Relaxed point defects in GaRh7Fe6 (R-3)

Each is one defect in a periodic cell, named by the atoms that it adds and removes. Nearby atoms may have rearranged, and its site needn't be the most stable one. Unless it was free, the lattice is the bulk crystal's, which may come from another functional.

One interstitial H atom (Fe24Ga4HRh28, net moment 104.4 μB), relaxed in r2SCAN with the lattice free:
57
Lattice="0.0024 -6.4577 6.8816 5.5754 3.2515 6.9046 -5.6348 3.2886 6.9352" pbc="T T T"
Rh -0.014 -0.007 2.564
Rh -0.815 -2.305 4.31
Rh 2.365 0.473 4.305
Rh -1.624 1.874 4.318
Ga -0.026 0.017 5.168
Rh 1.571 -1.84 6.017
Rh -2.417 -0.439 6.03
Rh 0.763 2.339 6.025
Fe -0.82 -2.313 6.923
Fe 2.362 0.473 6.905
Fe -1.639 1.884 6.917
Rh 0.846 -4.298 7.626
Rh 3.16 2.79 7.75
Rh -0.038 0.041 7.771
Rh -4.046 1.429 7.764
Fe -1.61 -4.573 8.62
H -0.025 -3.212 8.608
Fe 1.56 -1.851 8.596
Fe -2.47 -0.397 8.607
Fe 4.758 0.931 8.63
Fe 0.766 2.354 8.61
Fe -3.217 3.72 8.664
Rh 2.363 0.496 9.49
Rh -1.641 1.894 9.506
Rh -0.896 -2.126 9.591
Fe 0.77 -4.111 10.294
Fe 3.949 -1.368 10.339
Fe 3.162 2.812 10.335
Fe -3.243 -2.737 10.364
Ga -0.024 0.09 10.374
Fe -4.048 1.438 10.353
Fe -0.854 4.2 10.384
Rh 1.557 -1.796 11.207
Rh -2.459 -0.39 11.229
Rh 0.767 2.368 11.215
Fe 3.15 -3.671 12.027
Fe -4.838 -0.869 12.033
Fe -0.847 -2.267 12.119
Fe 2.376 0.499 12.094
Fe -1.658 1.91 12.097
Fe 1.546 4.664 12.078
Rh -3.225 -2.746 12.923
Rh 3.968 -1.376 12.915
Rh -0.038 0.058 12.95
Rh -0.878 4.206 12.96
Fe 1.577 -1.805 13.782
Fe -2.442 -0.399 13.788
Fe 0.742 2.375 13.791
Ga -0.087 6.484 13.801
Rh -0.834 -2.256 14.675
Rh 2.351 0.524 14.674
Rh -1.674 1.914 14.684
Ga -0.055 0.058 15.528
Rh 1.564 -1.797 16.372
Rh -2.46 -0.408 16.383
Rh 0.725 2.373 16.382
Rh -0.071 0.058 18.106
